Relaxed point defects in Al16Sb19 (R3)

Each is one defect in a periodic cell, named by the atoms that it adds and removes. Nearby atoms may have rearranged, and its site needn't be the most stable one. Unless it was free, the lattice is the bulk crystal's, which may come from another functional.

One interstitial Al atom (Al33Sb38, charge +2, atomic moments summing to 0.4 μB), loosely relaxed in r2SCAN+rVV10:
71
Lattice="-7.5447 4.3559 10.5808 -7.5447 -4.3559 -10.5808 0 -8.7119 10.5808" pbc="T T T"
Al -7.541 -4.342 -10.129
Sb -8.794 -6.509 -4.422
Sb -4.998 -4.334 -4.396
Sb -8.79 -2.135 -4.401
Al -6.271 -6.515 -3.534
Al -10.051 -4.322 -3.536
Al -6.26 -2.137 -3.537
Sb -6.276 -6.496 -0.871
Sb -10.034 -4.333 -0.872
Sb -6.288 -2.163 -0.873
Al -7.502 -8.691 -0.014
Al -11.299 -6.499 0.004
Al -3.761 -6.504 0.007
Al -7.531 -4.329 0.015
Al -11.319 -2.164 -0.015
Al -3.768 -2.123 -0.018
Sb -7.517 -8.616 2.658
Sb -11.314 -6.474 2.664
Sb -3.764 -6.525 2.666
Sb -7.524 -4.33 2.672
Sb -11.243 -2.197 2.655
Sb -3.811 -2.169 2.653
Sb -7.489 0.027 2.664
Sb -8.59 -11.183 3.309
Sb -1.032 -1.79 3.274
Sb -12.93 0.019 3.316
Al -4.999 -8.696 3.587
Al -8.827 -6.466 3.598
Al -5.011 -4.367 3.587
Al -12.571 -4.317 3.596
Al -8.73 -2.126 3.593
Al -4.99 0.053 3.587
Sb -4.978 -8.679 6.239
Sb -8.779 -6.49 6.236
Sb -12.569 -4.362 6.248
Sb -5.022 -4.328 6.225
Sb -8.775 -2.163 6.232
Sb -5.032 0.056 6.24
Sb -12.576 -8.676 6.256
Sb -1.237 -6.521 6.252
Sb -8.769 2.219 6.255
Al -10.055 -8.65 7.066
Al -6.261 -6.505 7.094
Al -10.048 -4.322 7.107
Al -2.506 -4.341 7.058
Al -6.261 -2.141 7.096
Al -10.007 0.03 7.068
Al -2.469 -8.682 7.164
Al -13.834 -6.523 7.175
Al -6.276 2.236 7.167
Sb -10.041 -8.706 9.728
Sb -6.272 -6.504 9.745
Sb -2.479 -4.312 9.72
Sb -6.273 -2.158 9.746
Sb -10.064 0.034 9.728
Sb -2.418 -8.682 9.831
Sb -13.866 -6.597 9.847
Sb -10.042 -4.332 9.757
Sb -6.319 2.274 9.834
Al -7.523 -8.683 10.584
Al -11.315 -6.513 10.566
Al -3.742 -6.503 10.558
Al -7.526 -4.327 10.613
Al -7.527 0.037 10.563
Sb -11.237 -6.493 13.238
Sb -3.804 -6.454 13.23
Sb -7.533 -0.036 13.232
Sb -7.529 -4.328 13.27
Al -8.723 -6.527 14.192
Al -5.021 -4.26 14.192
Al -8.821 -2.173 14.189

One interstitial Al atom (Al33Sb38, charge -2, atomic moments summing to 0.4 μB), relaxed in r2SCAN+rVV10:
71
Lattice="-7.5447 4.3559 10.5808 -7.5447 -4.3559 -10.5808 0 -8.7119 10.5808" pbc="T T T"
Al -7.624 -4.494 -10.199
Sb -8.845 -6.633 -4.573
Sb -5.082 -4.404 -4.336
Sb -8.831 -2.259 -4.329
Al -6.418 -6.585 -3.53
Al -10.028 -4.52 -3.519
Al -6.312 -2.204 -3.484
Sb -6.291 -6.558 -0.867
Sb -10.063 -4.402 -0.86
Sb -6.32 -2.189 -0.827
Al -7.528 -8.748 0.004
Al -3.771 -6.518 0.008
Al -7.555 -4.389 0.03
Al -3.789 -2.15 -0.007
Al -7.583 -0.003 0.032
Al -11.313 -6.561 0.052
Al -11.315 -2.242 0.072
Sb -7.46 -8.624 2.649
Sb -3.717 -2.092 2.636
Sb -11.352 -6.546 2.707
Sb -3.699 -6.436 2.67
Sb -7.479 -4.385 2.691
Sb -11.278 -2.119 2.704
Sb -0.817 -1.421 2.723
Sb -7.555 -0.023 2.694
Sb -8.237 -11.292 3.423
Sb -13.262 0.321 3.428
Al -4.958 -8.615 3.535
Al -12.514 -4.29 3.533
Al -8.802 -2.236 3.518
Al -5.02 0.069 3.534
Al -8.836 -6.529 3.568
Al -4.939 -4.274 3.571
Sb -12.622 -8.725 6.208
Sb -5.042 -8.747 6.193
Sb -8.822 -6.56 6.22
Sb -1.273 -6.527 6.248
Sb -12.61 -4.385 6.206
Sb -5.003 -4.382 6.227
Sb -8.797 -2.217 6.183
Sb -5.023 -0.037 6.197
Sb -8.806 2.167 6.242
Al -10.097 -8.75 7.05
Al -10.069 -0.034 7.047
Al -2.527 -8.703 7.105
Al -6.29 -6.55 7.072
Al -10.095 -4.363 7.073
Al -6.286 -2.205 7.073
Al -6.267 2.142 7.11
Al -13.852 -6.556 7.151
Al -2.483 -4.313 7.159
Sb -10.096 -8.758 9.717
Sb -2.494 -8.7 9.75
Sb -6.306 -6.556 9.734
Sb -10.083 -4.369 9.732
Sb -6.287 -2.22 9.731
Sb -10.055 0.008 9.715
Sb -13.918 -6.67 9.822
Sb -2.532 -4.414 9.808
Sb -6.284 2.202 9.751
Al -11.363 -6.555 10.558
Al -7.565 -4.376 10.611
Al -7.506 -0.004 10.568
Al -3.815 -6.573 10.69
Sb -11.285 -6.455 13.219
Sb -7.485 0.079 13.214
Sb -3.777 -6.478 13.317
Sb -7.611 -4.32 13.272
Al -5.095 -4.375 14.127
Al -8.789 -6.557 14.17
Al -8.758 -2.061 14.171

One interstitial Sb atom (Al32Sb39, charge +1), relaxed in r2SCAN+rVV10:
71
Lattice="-7.5447 4.3559 10.5808 -7.5447 -4.3559 -10.5808 0 -8.7119 10.5808" pbc="T T T"
Sb -8.844 -6.562 -4.404
Sb -5.027 -4.353 -4.304
Sb -8.812 -2.161 -4.309
Al -6.37 -6.528 -3.49
Al -10.024 -4.404 -3.469
Al -6.265 -2.128 -3.503
Sb -6.311 -2.164 -0.853
Sb -6.265 -6.498 -0.837
Sb -10.047 -4.31 -0.817
Al -7.458 -8.732 -0.037
Al -11.285 -6.505 0.024
Al -3.751 -6.507 0.013
Al -7.533 -4.339 0.042
Al -3.798 -2.18 0
Al -11.287 -2.109 0.009
Sb -0.154 -0.302 0.639
Sb -7.499 -8.618 2.644
Sb -3.805 -2.169 2.648
Sb -11.309 -6.453 2.674
Sb -3.752 -6.493 2.669
Sb -7.523 -4.317 2.694
Sb -11.297 -2.081 2.666
Sb -7.483 0.034 2.676
Sb -1.015 -1.781 3.071
Sb -8.502 -11.182 3.44
Sb -12.999 0.146 3.45
Al -4.989 -8.665 3.576
Al -8.812 -6.472 3.586
Al -12.552 -4.257 3.55
Al -5.007 -4.35 3.61
Al -8.763 -2.11 3.575
Al -4.978 0.038 3.609
Sb -4.986 -8.676 6.234
Sb -12.57 -8.631 6.214
Sb -8.776 -6.489 6.23
Sb -1.223 -6.472 6.24
Sb -12.552 -4.27 6.184
Sb -4.995 -4.335 6.248
Sb -8.772 -2.157 6.216
Sb -8.783 2.208 6.212
Sb -5 0.035 6.254
Al -6.262 2.251 7.042
Al -2.446 -8.655 7.065
Al -10.061 -8.643 7.065
Al -6.257 -6.496 7.102
Al -13.786 -6.423 7.082
Al -10.054 -4.31 7.09
Al -6.257 -2.151 7.079
Al -10.015 0.023 7.065
Al -2.492 -4.316 7.157
Sb -10.038 -8.658 9.718
Sb -2.557 -8.723 9.725
Sb -13.861 -6.589 9.689
Sb -10.028 -4.327 9.746
Sb -6.249 -2.197 9.724
Sb -10.053 0.021 9.719
Sb -6.26 2.125 9.701
Sb -6.238 -6.521 9.761
Sb -2.467 -4.342 9.8
Al -11.369 -6.48 10.513
Al -7.525 -8.677 10.601
Al -3.723 -6.501 10.646
Al -7.516 -4.345 10.615
Al -7.53 -0.032 10.56
Sb -11.252 -6.457 13.197
Sb -7.512 -0.034 13.204
Sb -3.745 -6.483 13.305
Sb -7.526 -4.318 13.271
Al -8.745 -6.515 14.149
Al -5.002 -4.263 14.16
Al -8.811 -2.15 14.184

One interstitial Sb atom (Al32Sb39, charge +3), relaxed in r2SCAN+rVV10:
71
Lattice="-7.5447 4.3559 10.5808 -7.5447 -4.3559 -10.5808 0 -8.7119 10.5808" pbc="T T T"
Sb -7.523 -4.366 -10.125
Sb -8.787 -6.553 -4.325
Sb -4.97 -4.369 -4.316
Sb -8.78 -2.155 -4.322
Al -6.252 -6.556 -3.488
Al -10.047 -4.346 -3.494
Al -6.238 -2.166 -3.495
Sb -6.268 -6.544 -0.832
Sb -10.032 -4.357 -0.838
Sb -6.26 -2.197 -0.839
Al -7.538 -8.711 0.038
Al -11.297 -6.521 0.032
Al -7.52 -4.362 0.04
Al -11.275 -2.167 0.035
Al -3.741 -2.201 0.031
Al -7.501 -0.007 0.03
Sb -7.516 -8.654 2.703
Sb -3.756 -6.551 2.687
Sb -11.294 -6.497 2.681
Sb -7.51 -4.362 2.688
Sb -11.23 -2.207 2.698
Sb -3.788 -2.213 2.694
Sb -7.476 -0.018 2.679
Sb -8.589 -11.192 3.431
Sb -1.047 -1.857 3.428
Sb -12.898 -0.007 3.439
Al -4.992 -8.72 3.594
Al -8.812 -6.487 3.613
Al -5.01 -4.402 3.606
Al -12.549 -4.34 3.6
Al -8.71 -2.166 3.608
Al -4.979 0.009 3.591
Sb -12.541 -8.706 6.226
Sb -4.994 -8.709 6.24
Sb -8.76 -6.516 6.248
Sb -1.234 -6.538 6.226
Sb -12.542 -4.37 6.246
Sb -5.016 -4.357 6.242
Sb -8.76 -2.203 6.244
Sb -5.008 -0.005 6.236
Sb -8.761 2.169 6.229
Al -10.041 -8.659 7.087
Al -2.465 -8.718 7.057
Al -13.817 -6.547 7.067
Al -6.249 -6.53 7.113
Al -10.031 -4.357 7.121
Al -2.514 -4.388 7.086
Al -6.256 -2.176 7.115
Al -9.971 -0.013 7.089
Al -6.251 2.197 7.061
Sb -10.015 -8.729 9.74
Sb -2.521 -8.719 9.718
Sb -13.794 -6.523 9.731
Sb -2.489 -4.34 9.74
Sb -10.051 -0.021 9.742
Sb -6.246 2.14 9.721
Sb -6.254 -6.543 9.762
Sb -10.039 -4.368 9.769
Sb -6.267 -2.182 9.764
Al -11.271 -6.561 10.617
Al -3.734 -6.508 10.608
Al -7.518 -4.362 10.626
Al -11.299 -2.192 10.619
Al -7.545 -0.009 10.613
Sb -11.233 -6.528 13.282
Sb -3.782 -6.496 13.273
Sb -7.515 -4.362 13.274
Sb -7.52 -0.052 13.275
Al -8.703 -6.563 14.173
Al -5.007 -4.285 14.168
Al -8.807 -2.209 14.168

One interstitial Sb atom (Al32Sb39, charge -1), relaxed in r2SCAN+rVV10:
71
Lattice="-7.5447 4.3559 10.5808 -7.5447 -4.3559 -10.5808 0 -8.7119 10.5808" pbc="T T T"
Sb -8.883 -6.632 -4.416
Sb -5.091 -4.329 -4.313
Sb -8.811 -2.191 -4.347
Al -6.398 -6.537 -3.533
Al -10.044 -4.437 -3.532
Al -6.302 -2.121 -3.479
Sb -6.295 -6.499 -0.877
Sb -10.071 -4.338 -0.883
Sb -6.348 -2.134 -0.829
Al -7.497 -8.729 -0.047
Al -11.306 -6.52 0.015
Al -3.782 -6.502 -0.011
Al -7.564 -4.34 0.01
Al -3.823 -2.17 -0.002
Al -11.277 -2.167 0.056
Sb -0.175 -0.269 0.645
Sb -7.465 -8.619 2.634
Sb -3.734 -6.429 2.647
Sb -3.843 -2.109 2.644
Sb -11.383 -6.513 2.664
Sb -7.507 -4.396 2.666
Sb -11.248 -2.053 2.668
Sb -7.568 -0.01 2.685
Sb -1.031 -1.745 3.07
Sb -8.229 -11.242 3.452
Al -4.969 -8.604 3.547
Al -8.871 -6.523 3.537
Al -12.477 -4.214 3.454
Al -8.795 -2.234 3.496
Al -5.049 0.139 3.547
Sb -13.229 0.343 3.491
Al -5 -4.317 3.585
Sb -12.579 -4.266 6.1
Sb -5.016 -8.679 6.213
Sb -12.633 -8.633 6.155
Sb -8.828 -6.515 6.186
Sb -1.252 -6.482 6.223
Sb -5.03 -4.345 6.231
Sb -8.791 -2.183 6.158
Sb -5.036 0.03 6.21
Sb -8.82 2.2 6.205
Al -10.117 -8.686 7.003
Al -13.801 -6.407 7.041
Al -10.094 -4.318 7.046
Al -10.061 -0.006 7.01
Al -6.288 2.247 7.047
Al -2.481 -8.659 7.08
Al -6.313 -6.508 7.071
Al -6.291 -2.152 7.061
Al -2.536 -4.353 7.191
Sb -13.889 -6.56 9.639
Sb -10.102 -8.695 9.668
Sb -2.612 -8.683 9.746
Sb -6.307 -6.521 9.727
Sb -10.078 -4.334 9.706
Sb -6.28 -2.196 9.71
Sb -10.087 0.024 9.676
Sb -6.259 2.133 9.707
Sb -2.528 -4.391 9.827
Al -11.407 -6.501 10.494
Al -7.559 -0.016 10.536
Al -7.605 -8.662 10.608
Al -7.573 -4.34 10.589
Al -3.843 -6.503 10.745
Sb -11.326 -6.435 13.185
Sb -7.655 -4.31 13.244
Sb -7.487 0.007 13.182
Sb -3.791 -6.426 13.353
Al -8.822 -6.545 14.133
Al -5.145 -4.336 14.085
Al -8.819 -2.089 14.161

One interstitial Sb atom (Al32Sb39, charge -3), loosely relaxed in r2SCAN+rVV10:
71
Lattice="-7.5447 4.3559 10.5808 -7.5447 -4.3559 -10.5808 0 -8.7119 10.5808" pbc="T T T"
Sb -7.872 -4.349 -9.802
Sb -5.787 -4.101 -7.114
Sb -8.937 -6.625 -4.448
Sb -5.195 -4.348 -4.329
Sb -8.934 -2.13 -4.337
Al -6.447 -6.58 -3.562
Al -10.081 -4.398 -3.555
Al -6.443 -2.147 -3.481
Sb -6.349 -6.535 -0.905
Sb -10.131 -4.376 -0.909
Sb -6.376 -2.179 -0.83
Al -7.545 -8.769 -0.083
Al -3.824 -6.513 -0.047
Al -7.628 -4.378 -0.018
Al -11.422 -2.22 -0.039
Al -3.844 -2.207 0.012
Sb -7.522 -8.727 2.589
Sb -11.404 -6.567 2.632
Sb -3.82 -6.475 2.621
Sb -7.613 -4.46 2.639
Sb -3.798 -2.213 2.642
Sb -11.336 -2.109 2.593
Sb -7.609 -0.04 2.658
Sb -0.849 -1.722 3.076
Sb -8.33 -11.36 3.277
Al -12.536 -4.278 3.415
Al -8.88 -2.261 3.437
Al -5.059 -0.002 3.44
Al -5.025 -8.67 3.537
Al -8.91 -6.627 3.525
Al -5.096 -4.336 3.524
Sb -12.683 -8.71 6.147
Sb -12.643 -4.329 6.07
Sb -8.865 -2.196 6.106
Sb -5.048 -0.063 6.09
Sb -5.07 -8.739 6.208
Sb -8.906 -6.573 6.177
Sb -1.323 -6.509 6.18
Sb -5.115 -4.409 6.181
Sb -8.838 2.171 6.156
Al -6.382 -6.567 7.049
Al -13.865 -6.487 7.008
Al -10.142 -4.346 7.004
Al -6.343 -2.192 7.001
Al -10.146 -0.006 6.953
Al -6.286 2.105 6.999
Al -10.2 -8.713 7.114
Al -2.512 -8.708 7.074
Al -2.612 -4.362 7.131
Sb -13.92 -6.591 9.615
Sb -10.107 0.006 9.627
Sb -6.355 2.243 9.6
Sb -6.393 -6.542 9.705
Sb -10.139 -4.354 9.666
Sb -6.332 -2.216 9.657
Sb -10.192 -8.692 9.752
Sb -2.634 -8.706 9.752
Sb -2.577 -4.43 9.775
Al -7.534 0.043 10.41
Al -11.455 -6.489 10.544
Al -7.663 -8.707 10.589
Al -7.633 -4.347 10.556
Al -3.812 -2.204 10.556
Al -3.909 -6.542 10.681
Sb -7.515 -0.035 13.073
Sb -11.318 -6.437 13.187
Sb -7.641 -4.316 13.219
Sb -3.861 -6.496 13.286
Al -8.834 -6.532 14.083
Al -5.142 -4.377 14.085
Al -8.877 -2.098 14.101

One interstitial Sb atom (Al32Sb39, charge +2, atomic moments summing to 0.4 μB), relaxed in r2SCAN+rVV10:
71
Lattice="-7.5447 4.3559 10.5808 -7.5447 -4.3559 -10.5808 0 -8.7119 10.5808" pbc="T T T"
Sb -7.615 -4.514 -9.989
Sb -8.809 -6.576 -4.377
Sb -4.993 -4.384 -4.303
Sb -8.793 -2.179 -4.309
Al -6.315 -6.564 -3.485
Al -10.027 -4.402 -3.478
Al -6.247 -2.165 -3.502
Sb -6.261 -6.533 -0.83
Sb -10.035 -4.349 -0.824
Sb -6.284 -2.198 -0.848
Al -7.49 -8.735 0.005
Al -11.284 -6.528 0.034
Al -7.523 -4.364 0.045
Al -11.278 -2.153 0.024
Al -3.773 -2.207 0.026
Al -7.507 -0.003 0.03
Sb -7.499 -8.65 2.679
Sb -11.289 -6.495 2.684
Sb -3.747 -6.548 2.686
Sb -7.495 -4.354 2.696
Sb -11.231 -2.188 2.687
Sb -3.776 -2.204 2.68
Sb -7.47 -0.009 2.684
Sb -1 -1.8 3.221
Sb -8.582 -11.179 3.437
Sb -12.893 0.014 3.449
Al -4.983 -8.717 3.6
Al -8.8 -6.491 3.606
Al -4.987 -4.392 3.618
Al -12.547 -4.325 3.584
Al -8.712 -2.159 3.606
Al -4.974 -0.002 3.619
Sb -12.549 -8.688 6.23
Sb -8.763 -6.52 6.245
Sb -1.224 -6.521 6.245
Sb -12.544 -4.342 6.223
Sb -8.761 -2.197 6.243
Sb -8.769 2.171 6.228
Sb -4.984 -8.707 6.25
Sb -4.998 -4.364 6.255
Sb -5.002 0.003 6.265
Al -10.045 -8.669 7.083
Al -2.448 -8.704 7.076
Al -13.797 -6.507 7.089
Al -6.25 -6.528 7.117
Al -10.039 -4.353 7.113
Al -2.494 -4.364 7.129
Al -6.25 -2.182 7.107
Al -9.989 -0.011 7.089
Al -6.257 2.213 7.074
Sb -10.02 -8.709 9.736
Sb -2.537 -8.742 9.739
Sb -13.825 -6.573 9.726
Sb -10.049 -0.015 9.742
Sb -6.257 2.129 9.736
Sb -6.247 -6.543 9.77
Sb -10.029 -4.363 9.765
Sb -2.472 -4.355 9.777
Sb -6.251 -2.203 9.753
Al -11.317 -6.537 10.571
Al -3.726 -6.519 10.627
Al -7.514 -4.362 10.629
Al -11.293 -2.188 10.614
Al -7.53 -0.034 10.592
Sb -11.232 -6.515 13.248
Sb -7.512 -0.047 13.242
Sb -3.785 -6.507 13.289
Sb -7.516 -4.346 13.281
Al -8.712 -6.552 14.169
Al -5.002 -4.286 14.175
Al -8.802 -2.185 14.188

One interstitial Sb atom (Al32Sb39, charge -2, atomic moments summing to 0.4 μB), loosely relaxed in r2SCAN+rVV10:
71
Lattice="-7.5447 4.3559 10.5808 -7.5447 -4.3559 -10.5808 0 -8.7119 10.5808" pbc="T T T"
Sb -5.754 -4.044 -7.164
Sb -8.942 -6.658 -4.465
Sb -5.164 -4.346 -4.373
Sb -8.907 -2.186 -4.396
Al -6.456 -6.564 -3.581
Al -10.074 -4.44 -3.559
Al -6.414 -2.155 -3.514
Sb -6.344 -6.52 -0.922
Sb -10.11 -4.389 -0.91
Sb -6.395 -2.169 -0.86
Al -7.546 -8.744 -0.08
Al -3.834 -6.522 -0.044
Al -7.609 -4.373 -0.017
Al -11.351 -2.224 -0.003
Al -3.862 -2.199 -0.045
Sb -0.254 -0.156 0.625
Sb -7.533 -8.699 2.59
Sb -11.429 -6.547 2.641
Sb -3.789 -6.471 2.62
Sb -7.557 -4.452 2.642
Sb -3.879 -2.163 2.595
Sb -11.294 -2.108 2.615
Sb -7.614 -0.044 2.659
Sb -1.063 -1.725 2.979
Sb -8.288 -11.363 3.285
Al -12.542 -4.253 3.424
Al -5.046 -8.638 3.532
Al -8.914 -6.591 3.518
Al -8.845 -2.28 3.46
Al -5.085 0.076 3.498
Al -5.047 -4.353 3.563
Sb -12.68 -8.689 6.148
Sb -12.64 -4.313 6.076
Sb -8.85 -2.21 6.126
Sb -5.076 -8.723 6.196
Sb -8.892 -6.563 6.17
Sb -1.317 -6.516 6.199
Sb -5.087 -4.387 6.211
Sb -5.067 -0.028 6.151
Sb -8.856 2.17 6.183
Al -10.172 -8.731 7.045
Al -13.859 -6.465 7.011
Al -6.373 -6.548 7.05
Al -10.147 -4.354 7.015
Al -6.344 -2.184 7.031
Al -10.133 -0.026 6.967
Al -6.313 2.166 7.023
Al -2.534 -8.696 7.067
Al -2.586 -4.37 7.169
Sb -13.932 -6.568 9.612
Sb -10.123 -0.004 9.639
Sb -10.173 -8.71 9.698
Sb -2.651 -8.698 9.732
Sb -6.382 -6.544 9.707
Sb -10.137 -4.36 9.679
Sb -6.335 -2.226 9.683
Sb -6.307 2.144 9.652
Sb -2.579 -4.429 9.803
Al -11.462 -6.516 10.504
Al -7.576 -0.009 10.472
Al -7.66 -8.697 10.582
Al -7.635 -4.363 10.565
Al -3.813 -2.2 10.569
Al -3.907 -6.538 10.702
Sb -7.548 -0.008 13.124
Sb -11.369 -6.448 13.18
Sb -7.685 -4.336 13.226
Sb -3.841 -6.471 13.307
Al -8.862 -6.57 14.111
Al -5.174 -4.373 14.078
Al -8.863 -2.107 14.13

Al in place of one Sb atom (Al33Sb37, charge -2), relaxed in r2SCAN+rVV10:
70
Lattice="-7.5447 4.3559 10.5808 -7.5447 -4.3559 -10.5808 0 -8.7119 10.5808" pbc="T T T"
Sb -7.985 -5.809 -7.335
Sb -8.676 -6.452 -4.553
Sb -4.974 -4.366 -4.392
Sb -8.815 -2.136 -4.387
Al -10.072 -4.37 -3.602
Al -6.223 -6.512 -3.478
Al -6.254 -2.186 -3.539
Sb -10.065 -4.378 -0.933
Sb -6.301 -2.176 -0.88
Sb -6.281 -6.546 -0.825
Al -7.477 -8.822 -0.107
Al -11.435 -2.228 -0.074
Al -7.564 -4.35 -0.024
Al -3.772 -2.064 0.036
Sb -7.545 -8.662 2.596
Sb -11.352 -6.607 2.618
Sb -7.604 -4.369 2.638
Sb -11.282 -2.238 2.609
Sb -7.572 0.027 2.645
Sb -3.792 -6.571 2.669
Sb -3.69 -2.24 2.689
Sb -8.648 -11.199 3.351
Al -5.01 -8.799 3.53
Al -8.872 -6.53 3.538
Al -12.517 -4.391 3.537
Al -5.067 -4.332 3.461
Al -8.803 -2.165 3.534
Al -12.869 -0.283 3.537
Al -5.027 -0.106 3.482
Sb -5.028 -4.349 6.135
Sb -12.629 -8.702 6.222
Sb -4.996 -8.716 6.196
Sb -1.239 -6.564 6.222
Sb -8.799 -6.513 6.19
Sb -12.575 -4.38 6.207
Sb -8.799 -2.163 6.2
Sb -5.061 0.049 6.16
Sb -8.789 2.218 6.216
Al -2.47 -4.316 6.919
Al -6.264 -2.163 7.048
Al -10.112 -8.653 7.065
Al -6.266 -6.527 7.054
Al -10.065 -4.334 7.093
Al -10.019 0.043 7.113
Al -2.514 -8.71 7.25
Al -13.837 -6.513 7.24
Al -6.298 2.195 7.239
Sb -2.483 -4.354 9.611
Sb -10.113 -8.734 9.722
Sb -6.291 -6.534 9.716
Sb -6.302 -2.169 9.711
Sb -10.087 -4.398 9.752
Sb -10.054 0.046 9.769
Sb -2.232 -8.74 9.885
Sb -14.018 -6.824 9.862
Sb -6.439 2.44 9.883
Al -3.704 -6.63 10.435
Al -3.767 -2.212 10.524
Al -7.471 0.107 10.533
Al -7.587 -8.714 10.557
Al -11.48 -6.549 10.551
Al -7.555 -4.349 10.576
Al -11.284 -2.162 10.586
Sb -3.863 -6.547 13.149
Sb -11.498 -6.742 13.239
Sb -7.621 -4.344 13.239
Sb -7.474 0.054 13.221
Al -8.939 -6.557 14.13
Al -5.099 -4.377 14.148
Al -8.819 -2.099 14.154

Al in place of one Sb atom (Al33Sb37, charge -4, atomic moments summing to 0.8 μB), loosely relaxed in r2SCAN+rVV10:
70
Lattice="-7.5447 4.3559 10.5808 -7.5447 -4.3559 -10.5808 0 -8.7119 10.5808" pbc="T T T"
Sb -7.825 -5.346 -7.62
Sb -8.772 -6.536 -4.686
Sb -5.023 -4.388 -4.423
Sb -8.842 -2.217 -4.34
Al -10.048 -4.497 -3.568
Al -6.365 -6.524 -3.541
Al -6.279 -2.209 -3.534
Sb -6.302 -6.542 -0.876
Sb -10.089 -4.392 -0.894
Sb -6.302 -2.192 -0.867
Al -7.47 -8.8 -0.071
Al -3.771 -6.517 0.004
Al -7.578 -4.364 -0.006
Al -11.458 -2.238 -0.041
Al -7.601 -0.022 -0.014
Al -3.773 -2.086 0.064
Sb -7.473 -8.58 2.6
Sb -11.34 -2.238 2.644
Sb -11.354 -6.595 2.66
Sb -3.744 -6.545 2.674
Sb -7.575 -4.341 2.662
Sb -3.6 -2.225 2.712
Sb -7.589 -0.009 2.656
Sb -8.676 -11.212 3.368
Al -4.986 -8.736 3.534
Al -8.841 -6.509 3.53
Al -12.636 -4.402 3.52
Al -5.017 -4.303 3.475
Al -8.849 -2.18 3.537
Al -5.053 -0.174 3.514
Al -12.828 -0.144 3.476
Sb -12.644 -8.727 6.242
Sb -5.013 -8.733 6.203
Sb -1.268 -6.56 6.228
Sb -8.826 -6.538 6.193
Sb -12.616 -4.383 6.204
Sb -5.017 -4.38 6.161
Sb -8.817 -2.179 6.206
Sb -5.055 -0.007 6.189
Sb -8.806 2.19 6.236
Al -2.46 -4.291 7.032
Al -10.113 -8.71 7.066
Al -6.29 -6.542 7.054
Al -10.1 -4.35 7.079
Al -6.278 -2.205 7.064
Al -10.074 0.018 7.111
Al -2.526 -8.71 7.249
Al -13.863 -6.524 7.245
Al -6.299 2.142 7.242
Sb -10.131 -8.744 9.731
Sb -6.308 -6.555 9.72
Sb -10.087 -4.386 9.742
Sb -2.505 -4.413 9.717
Sb -6.307 -2.194 9.727
Sb -10.056 0.028 9.768
Sb -2.255 -8.755 9.881
Sb -14.013 -6.811 9.88
Sb -6.455 2.394 9.876
Al -3.738 -6.671 10.506
Al -11.47 -6.534 10.551
Al -7.56 -4.367 10.604
Al -3.774 -2.236 10.57
Al -7.478 0.062 10.608
Sb -11.424 -6.657 13.239
Sb -3.934 -6.625 13.195
Sb -7.604 -4.377 13.272
Sb -7.59 0.137 13.265
Al -8.89 -6.564 14.15
Al -8.759 -2.092 14.136
Al -5.075 -4.403 14.161

Al in place of one Sb atom (Al33Sb37, charge -3, atomic moments summing to 0.4 μB), relaxed in r2SCAN+rVV10:
70
Lattice="-7.5447 4.3559 10.5808 -7.5447 -4.3559 -10.5808 0 -8.7119 10.5808" pbc="T T T"
Sb -8.034 -5.565 -7.293
Sb -8.688 -6.449 -4.557
Sb -4.969 -4.365 -4.383
Sb -8.823 -2.17 -4.388
Al -10.077 -4.388 -3.573
Al -6.233 -6.517 -3.494
Al -6.263 -2.192 -3.536
Sb -10.082 -4.383 -0.902
Sb -6.301 -2.18 -0.874
Sb -6.281 -6.539 -0.844
Al -7.467 -8.796 -0.072
Al -7.57 -4.352 -0.02
Al -11.454 -2.227 -0.049
Al -7.597 -0.011 -0.018
Al -3.77 -2.077 0.051
Sb -7.517 -8.585 2.601
Sb -11.353 -6.609 2.637
Sb -7.606 -4.328 2.643
Sb -11.358 -2.236 2.637
Sb -3.765 -6.568 2.677
Sb -3.677 -2.23 2.705
Sb -7.606 -0.001 2.651
Sb -8.656 -11.262 3.357
Al -5.021 -8.762 3.516
Al -8.85 -6.498 3.521
Al -12.613 -4.418 3.514
Al -5.056 -4.331 3.459
Al -8.863 -2.168 3.538
Al -5.062 -0.127 3.489
Al -12.899 -0.212 3.551
Sb -5.025 -4.364 6.137
Sb -12.632 -8.718 6.232
Sb -5 -8.726 6.189
Sb -1.244 -6.591 6.207
Sb -8.804 -6.517 6.183
Sb -12.594 -4.398 6.198
Sb -8.807 -2.176 6.207
Sb -5.067 0.027 6.169
Sb -8.793 2.202 6.227
Al -2.458 -4.334 6.921
Al -6.272 -6.541 7.05
Al -10.104 -8.672 7.052
Al -10.083 -4.347 7.09
Al -6.27 -2.184 7.059
Al -10.021 0.029 7.134
Al -13.851 -6.526 7.249
Al -2.522 -8.721 7.256
Al -6.299 2.171 7.252
Sb -2.476 -4.366 9.622
Sb -10.121 -8.743 9.718
Sb -6.294 -6.549 9.712
Sb -6.311 -2.185 9.722
Sb -10.091 -4.399 9.751
Sb -10.046 0.034 9.785
Sb -2.244 -8.746 9.891
Sb -14.02 -6.808 9.878
Sb -6.453 2.408 9.892
Al -3.712 -6.635 10.46
Al -3.775 -2.232 10.542
Al -11.479 -6.551 10.557
Al -7.558 -4.369 10.586
Al -11.293 -2.164 10.595
Al -7.474 0.075 10.61
Sb -11.495 -6.716 13.247
Sb -3.886 -6.593 13.167
Sb -7.614 -4.412 13.25
Sb -7.575 0.06 13.275
Al -8.942 -6.583 14.141
Al -8.777 -2.153 14.124
Al -5.086 -4.403 14.151
